Relaxed structures from a DFT study of an O vacancy near the interface of amorphous HfO2 on amorphous InGa3Zn2O8

They can include metastable forms and reference structures, such as a clean host or a free molecule. Learned potentials proposed many of the starting structures, and made any amorphous part.

A periodic cell (Ga60Hf80In20O319Zn40, charge +2), relaxed in HSE06:
519
Lattice="11 11 0 -11 11 0 0 0 25.96" pbc="T T T"
O -4.702 8.417 0.011
O 6.225 8.46 0.044
Ga 0.819 4.844 0.227
Ga 0.827 15.838 0.182
O 0.584 1.323 0.375
O 0.617 12.323 0.367
Ga -9.199 9.327 0.563
Ga 1.793 9.347 0.571
O -6.67 10.987 0.649
O 4.371 5.853 0.665
O 4.28 11.007 0.653
O 4.519 16.752 0.716
O 0.554 8.011 0.826
O 0.521 19.033 0.812
O -7.544 8.46 0.908
O 3.44 8.507 0.912
O -0.739 16.819 0.936
O -0.755 5.834 0.968
Zn -6.205 12.913 1.01
Zn 4.761 12.9 0.997
In -1.304 2.438 1.101
In -1.273 13.434 1.079
O -3.279 9.988 1.313
O 7.707 9.966 1.32
O 1.833 16.506 1.647
O 1.8 5.493 1.701
O -3.821 5.869 1.717
Zn -3.72 11.844 1.72
Zn 7.275 11.846 1.722
Zn 7.055 7.945 1.784
Zn -3.914 7.978 1.79
In 9.777 9.821 1.807
O -3.883 16.788 1.785
In -1.216 9.822 1.865
O -9.978 10.364 1.916
O 1.012 10.356 1.945
Ga -6.494 9.764 2.089
Ga 4.508 9.78 2.082
Ga -9.613 12.29 2.122
Ga 1.394 12.291 2.123
O 6.225 13.621 2.149
Zn 5.727 15.574 2.122
O -7.855 13.023 2.159
O 3.144 13.03 2.169
O -4.716 13.5 2.199
Ga 0.517 6.771 2.296
O -1.97 7.805 2.348
O 0.59 14.031 2.348
Ga 0.519 17.763 2.253
O -1.988 18.778 2.296
O 0.568 3.022 2.372
In 3.481 6.765 2.424
Ga -2.113 5.613 2.543
O -1.64 11.876 2.486
O 9.324 11.868 2.471
O -2.086 14.728 2.533
Ga -2.104 16.621 2.522
In 3.464 17.765 2.463
O -2.103 3.728 2.571
Zn 2.609 3.834 2.689
Zn 2.623 14.845 2.678
Zn -5.046 15.416 2.675
O -5.772 8.06 2.859
O 5.216 8.083 2.869
O -5.245 10.99 3.019
O 5.774 11.06 2.988
O 1.734 7.855 3.148
O 1.719 18.85 3.134
O 4.193 4.914 3.368
O -7.689 10.158 3.427
O 4.227 15.915 3.361
O 3.347 10.189 3.455
O -0.399 16.791 3.528
O -0.42 5.8 3.566
Zn 7.563 13.851 3.646
Ga -9.512 9.659 3.703
Ga 1.54 9.657 3.73
Zn -6.971 11.981 3.677
Zn 4.055 12.027 3.69
Zn -3.22 13.705 3.711
Ga 0.164 15.066 3.848
Ga 0.138 4.06 3.872
O -0.685 20.65 3.935
O -0.704 9.642 4.006
O -9.828 11.761 4.055
O 1.19 11.759 4.057
O -2.826 6.062 4.299
O -2.799 17.105 4.266
In -1.933 7.948 4.506
Ga -4.244 10.656 4.494
Ga 6.75 10.659 4.472
In -0.88 11.777 4.524
In 10.097 11.796 4.49
O 1.897 15.25 4.54
In -1.943 18.993 4.454
O 1.867 4.271 4.551
Ga -5.509 7.868 4.695
Ga 5.449 7.881 4.725
O -3.873 8.891 4.689
O 7.099 8.896 4.668
O -4.5 14.76 4.735
O 3.489 6.931 4.869
O -2.975 12.022 4.909
O 8.04 11.967 4.942
O 3.459 17.881 4.887
O -0.762 2.955 5.032
O -0.77 13.975 4.992
Ga 3.394 5.101 5.14
O 6.604 14.572 5.099
Ga 3.448 16.039 5.152
O -7.312 12.905 5.268
O 3.714 12.978 5.267
Ga -3.762 16.234 5.511
Ga -3.767 5.187 5.57
O 1.654 9.314 5.587
O -9.35 9.358 5.566
O -5.087 6.436 5.723
O 5.915 6.458 5.748
O -5.071 11.246 6.017
O 5.908 11.237 5.997
In -9.079 12.18 6.027
In 1.942 12.245 5.997
Zn -5.938 13.987 5.997
Ga 2.794 8.036 6.139
Ga 2.79 19.065 6.092
Zn 5.097 13.888 6.195
O -6.396 8.711 6.274
O 4.6 8.689 6.362
O -1.209 18.934 6.38
O -0.167 0.33 6.538
O -1.233 7.87 6.461
O -0.12 11.309 6.527
Zn 0.049 9.301 6.676
Zn 0.055 20.334 6.678
Ga -0.522 3.365 6.798
O 4.039 4.56 6.784
Ga 7.5 12.088 6.777
Ga -3.521 12.18 6.791
Ga -0.527 14.468 6.757
O 4.077 15.526 6.827
Ga -6.214 10.372 7.1
Ga 4.794 10.365 7.13
O -2.938 16.153 7.151
O -0.341 16.229 7.153
O 1.078 2.6 7.32
O -2.985 5.13 7.264
O -0.387 5.112 7.281
O 1.054 13.642 7.271
Zn -5.328 7.28 7.393
O -7.917 10.971 7.435
O 3.1 11.046 7.384
O -1.881 13.325 7.434
O -4.677 13.497 7.358
Zn 5.726 7.232 7.469
Ga -1.815 17.624 7.519
O -1.866 2.309 7.607
Ga -1.788 6.535 7.597
O -2.625 10.742 7.639
O 6.364 13.299 7.596
O 2.099 7.365 7.699
O 2.111 18.557 7.726
O 8.364 10.755 7.795
O 7.508 7.641 8.142
Ga -1.058 11.71 8.103
O -3.547 7.575 8.212
Ga 9.978 11.624 8.217
Zn 0.977 16.994 8.222
Zn 0.992 5.833 8.295
O 0.532 9.737 8.614
O -5.172 10.177 8.584
O 5.849 10.348 8.624
In -3.276 3.583 8.714
Ga 4.244 4.722 8.691
Ga -3.438 9.385 8.685
In -3.228 14.648 8.671
Ga 4.254 15.709 8.736
O 0.439 20.88 8.671
Ga 7.496 9.363 8.82
O -6.411 6.706 8.877
Ga 2.266 10.368 8.879
Zn 1.867 13.67 8.929
Zn 1.772 2.678 9.032
O 4.594 6.68 8.956
Ga -8.739 10.346 8.963
Zn -5.537 12.832 9.074
O 3.839 13.912 9.15
O -7.23 13.954 9.128
O -0.718 18.002 9.103
O -0.754 6.821 9.227
Zn 5.551 12.486 9.202
Ga 2.878 7.403 9.436
O -4.96 15.625 9.391
O -3.669 12.797 9.541
O 6.044 15.659 9.521
Ga 2.909 18.45 9.456
O 2.426 5.474 9.635
O 3.491 9.179 9.558
O 2.422 16.55 9.575
O -7.51 9.226 9.805
Ga -0.19 8.644 9.93
O -1.967 9.242 9.919
O -0.953 12.008 9.918
O -1.661 15.204 9.91
O -9.013 11.811 9.984
O 1.997 11.804 9.951
Ga -0.27 19.731 9.979
In -4.581 6.625 10.108
O 8.937 9.354 10.126
O 9.959 12.007 10.062
O 7.205 13.065 10.149
In 6.338 6.477 10.311
O -2.154 4.176 10.503
O -4.522 8.738 10.49
O 6.404 8.684 10.475
Ga -5.907 9.995 10.524
Ga -1.366 16.884 10.497
O 1.386 7.833 10.623
O -6.097 11.791 10.594
O 1.351 18.875 10.592
Ga -1.391 5.844 10.721
Ga 4.904 9.824 10.674
O 1.304 14.248 10.671
O 1.244 3.168 10.814
O 4.834 11.647 10.754
Ga -2.631 12.124 10.798
Ga 8.34 11.892 10.994
Zn 0.53 11.376 11.089
In 3.375 13.044 11.14
O -2.768 17.825 11.091
Zn -10.45 11.458 11.174
In -7.614 13.048 11.151
O -2.786 6.871 11.273
Ga 1.899 15.949 11.363
Ga 1.976 4.841 11.454
Ga -2.908 8.776 11.468
Ga 7.933 8.764 11.639
In -0.52 14.175 11.639
O 0.031 5.278 11.701
Zn 7.345 14.44 11.699
O -0.018 16.388 11.661
O 3.653 4.003 11.818
O -5.811 6.59 11.827
O -0.001 9.574 11.809
O -3.189 10.717 11.825
O 3.511 15.056 11.754
O 0.064 20.622 11.827
In -0.597 3.078 12.086
O -2.326 13.378 12.064
O 5.471 6.265 12.169
O 7.616 10.67 12.162
O 4.483 9.235 12.368
Ga 1.109 8.066 12.495
O 8.482 13.014 12.516
Ga 4.82 15.98 12.537
Ga 1.122 19.086 12.471
O -5.87 9.819 12.562
O 2.1 6.317 12.833
O 0.182 12.297 12.777
O 2.103 17.38 12.784
O 0.15 1.249 12.921
O -8.039 12.011 12.865
O 2.972 12.093 12.921
Ga -6.049 15.698 12.877
Zn -5.348 7.923 13.063
O 6.142 14.867 13.079
Zn 5.703 7.942 13.211
O 7.61 8.229 13.336
O -3.424 8.587 13.335
O 1.022 14.771 13.333
O 1.26 3.689 13.42
O -0.435 7.381 13.364
Zn 10.298 10.433 13.423
Zn -0.724 10.625 13.352
Zn -7.463 10.268 13.546
Zn 3.435 10.26 13.525
Zn -3.121 14.173 13.549
O -0.361 18.497 13.47
Hf -4.041 10.467 13.677
O -5.035 14.348 13.704
O -1.363 4.191 13.761
Hf 0.209 5.472 13.849
O -1.737 15.591 13.818
Hf 0.042 16.532 13.837
O 2.084 8.637 14.027
Hf 7.37 11.811 14.046
O 2.227 19.701 13.977
Hf 1.709 13.084 14.078
Hf 1.785 1.943 14.166
O 4.242 16.254 14.317
O 4.234 5.186 14.546
O -2.358 11.006 14.485
Zn -2.047 18.607 14.536
Hf 3.068 17.847 14.644
Hf 3.13 6.874 14.693
Zn -1.798 7.656 14.668
O 8.813 10.684 14.704
O -6.097 7.838 14.836
O 5.674 12.859 14.881
O 4.884 7.874 14.976
O 0.067 10.462 15.114
O 0.244 21.482 15.117
O 6.101 10.471 15.221
Hf 5.341 14.805 15.19
O -8.029 10.961 15.296
O 8.478 13.121 15.306
O -2.328 13.487 15.301
O 1.521 16.701 15.292
O 1.558 5.705 15.352
O -5.178 10.469 15.368
O 2.98 10.83 15.361
O 3.085 13.885 15.448
O -3.963 4.908 15.633
O -1.044 5.938 15.576
O -7.915 13.858 15.55
Hf -5.848 14.686 15.638
Hf -2.104 4.121 15.704
O -0.986 17.063 15.705
O 0.593 1.898 15.819
O 0.62 12.89 15.772
O -3.014 8.087 16.037
Hf -1.204 11.943 15.988
Hf -2.095 15.347 15.965
O -4.095 15.902 15.951
Hf 1.49 9.475 16.065
Hf 9.89 11.805 16.096
Hf 1.519 20.424 16.096
O -3.022 18.899 16.18
Hf 4.668 11.591 16.257
Hf -4.952 8.579 16.384
Hf 6.135 8.749 16.388
O 2.601 7.689 16.563
O 2.624 18.621 16.573
O -0.155 8.102 16.747
Hf -6.721 11.333 16.741
O -5.459 12.943 16.716
O 0.004 19.158 16.843
O -0.159 4.042 16.939
Hf 0.533 6.191 17.039
O -0.112 15.056 16.985
Hf 1.817 13.967 17.131
Hf 0.637 17.2 17.076
Hf 1.727 3.051 17.152
O 5.27 14.926 17.187
O -5.572 7.031 17.549
O -6.41 9.464 17.454
O 4.656 9.787 17.451
O -1.284 10.445 17.454
O -6.053 15.372 17.503
O 9.902 10.383 17.561
O -2.617 4.231 17.681
O 5.43 7.271 17.691
O -8.75 10.446 17.659
O 5.977 12.147 17.698
Hf -1.971 8.525 17.799
O 3.449 12.771 17.831
O -1.48 12.883 17.828
Hf -1.965 19.481 17.838
O -1.537 1.826 17.873
Hf -4.237 5.444 17.878
O 1.987 10.105 17.853
O -2.626 15.339 17.898
O 2.018 4.889 17.974
O -3.822 9.58 18.026
O 7.3 9.591 18.021
O -7.735 13.038 18.037
O 2.098 15.822 17.988
Hf -4.321 16.603 17.975
Hf 3.586 8.081 18.386
Hf -7.394 7.89 18.466
O -2.862 6.818 18.626
O 1.008 12.738 18.594
O 0.883 1.808 18.681
Hf -5.853 13.799 18.785
O -2.862 17.84 18.778
Hf -0.99 3.626 18.858
O -0.334 5.741 18.863
Hf 5.208 13.741 18.873
Hf -0.95 14.636 18.913
O -0.286 16.728 18.919
O 1.617 7.538 19.009
O -6.278 11.571 19.047
O 1.634 18.497 19.02
Hf -0.821 11.467 19.136
Hf 10.078 11.48 19.249
Hf 6.497 10.992 19.347
Hf 2.645 11.451 19.301
Hf -8.479 11.561 19.351
Hf -4.389 10.86 19.468
O 6.092 15.617 19.544
O -0.93 8.414 19.552
O 3.795 17.278 19.648
O -0.922 19.351 19.609
O 3.787 6.365 19.654
O -4.172 12.958 19.68
O -4.814 15.569 19.662
Hf 1.723 5.654 19.898
O 6.913 13.047 19.857
Hf 1.725 16.563 19.947
O -7.619 9.333 19.995
O 3.363 9.416 19.999
O 4.616 11.905 19.98
O -10.218 10.662 20.067
O -2.199 4.501 20.213
O 0.776 10.744 20.192
O -2.471 10.759 20.184
O 8.404 10.796 20.167
O 0.683 3.929 20.305
O 0.73 14.85 20.323
Hf -1.601 6.464 20.414
O -1.118 13.034 20.401
O -2.109 15.458 20.393
O -1.172 2.096 20.51
Hf 0.877 8.745 20.543
O 4.113 14.408 20.471
Hf -1.604 17.46 20.494
O -6.73 14.259 20.551
Hf 0.853 19.698 20.582
O 6.159 9.77 20.989
O -4.784 9.841 21.087
O 2.35 12.553 21.114
O 0.349 6.76 21.249
O -8.631 12.615 21.157
Hf -3.605 14.339 21.197
Hf 4.659 5.335 21.266
O -2.957 7.692 21.311
Hf 7.564 14.29 21.305
Hf 4.687 16.274 21.25
O 0.368 17.729 21.304
O -2.966 18.678 21.384
Hf 0.53 2.369 21.543
Hf 0.54 13.214 21.509
O 2.593 5.532 21.729
O 2.62 16.591 21.769
Hf -6.674 9.048 21.87
Hf 4.355 9.052 21.854
Hf -2.736 9.607 21.902
Hf 8.113 9.611 21.858
O -4.413 4.913 22.04
O -5.734 7.21 21.959
O 5.233 7.173 22.014
O -0.654 9.409 22.013
Hf 4.16 12.997 22.042
O -0.697 20.471 21.954
O 2.271 8.393 22.073
O -4.443 15.926 22.11
O 2.272 19.429 22.126
Hf -6.897 13.126 22.278
O -1.916 5.683 22.417
O -6.842 11.007 22.491
O 4.194 10.962 22.518
O -4.878 13.148 22.484
O 6.175 13.159 22.512
O -1.915 16.769 22.57
Hf -3.765 6.682 22.936
O -2.446 13.853 22.854
O 4.197 14.977 22.934
O -2.372 2.857 22.971
O -6.848 15.047 23.01
Hf -3.788 17.693 23.041
O 0.417 3.506 23.142
Hf 1.602 6.733 23.076
O 0.418 14.423 23.095
Hf 1.61 17.753 23.116
O 0.438 0.952 23.235
O 0.452 11.911 23.227
O -3.682 8.688 23.54
O 7.151 8.739 23.512
O -2.228 10.748 23.546
O 8.702 10.735 23.513
Hf -0.231 10.128 23.838
Hf -1.371 15.305 23.81
Hf -0.307 21.156 23.779
Hf -1.421 4.43 23.92
O 0.363 8.17 24.012
O -6.704 8.929 23.997
O 4.218 8.944 23.984
O 3.143 12.702 24.019
O 0.316 19.194 23.972
O -7.872 12.714 24.124
O 3.083 6.392 24.355
Hf -3.927 13.236 24.389
Hf 7.062 13.214 24.416
O 3.099 17.387 24.42
O 0.286 5.776 24.529
O -5.208 5.998 24.456
O 5.772 5.999 24.523
O 0.276 16.771 24.497
Hf -7.077 10.839 24.58
Hf 3.918 10.862 24.563
O -4.921 11.311 24.632
Hf 1.2 2.212 24.695
O -2.477 6.464 24.696
O 6.053 11.313 24.671
Hf 1.246 13.186 24.66
Hf 4.115 15.506 24.823
O -2.626 17.686 24.848
Hf 4.103 4.562 24.942
O -9.071 10.256 24.961
O 1.871 10.278 24.957
O -2.976 14.944 25.042
O -3.007 3.908 25.123
Hf -3.47 10.003 25.165
Hf 7.497 9.979 25.173
Hf -0.811 7.343 25.428
Hf -6.349 7.471 25.372
Hf 4.608 7.507 25.354
O -5.599 14.026 25.404
O 5.382 14.017 25.409
Hf -0.84 18.34 25.401
O -0.374 3.497 25.541
O 2.283 3.834 25.51
O -0.353 14.478 25.5
O 2.299 14.83 25.452
O -1.376 20.426 25.524
O -1.357 9.397 25.552
Zn -3.823 5.492 25.818
O -2.812 12.296 25.85
O 8.174 12.27 25.878
Zn -3.838 16.442 25.881
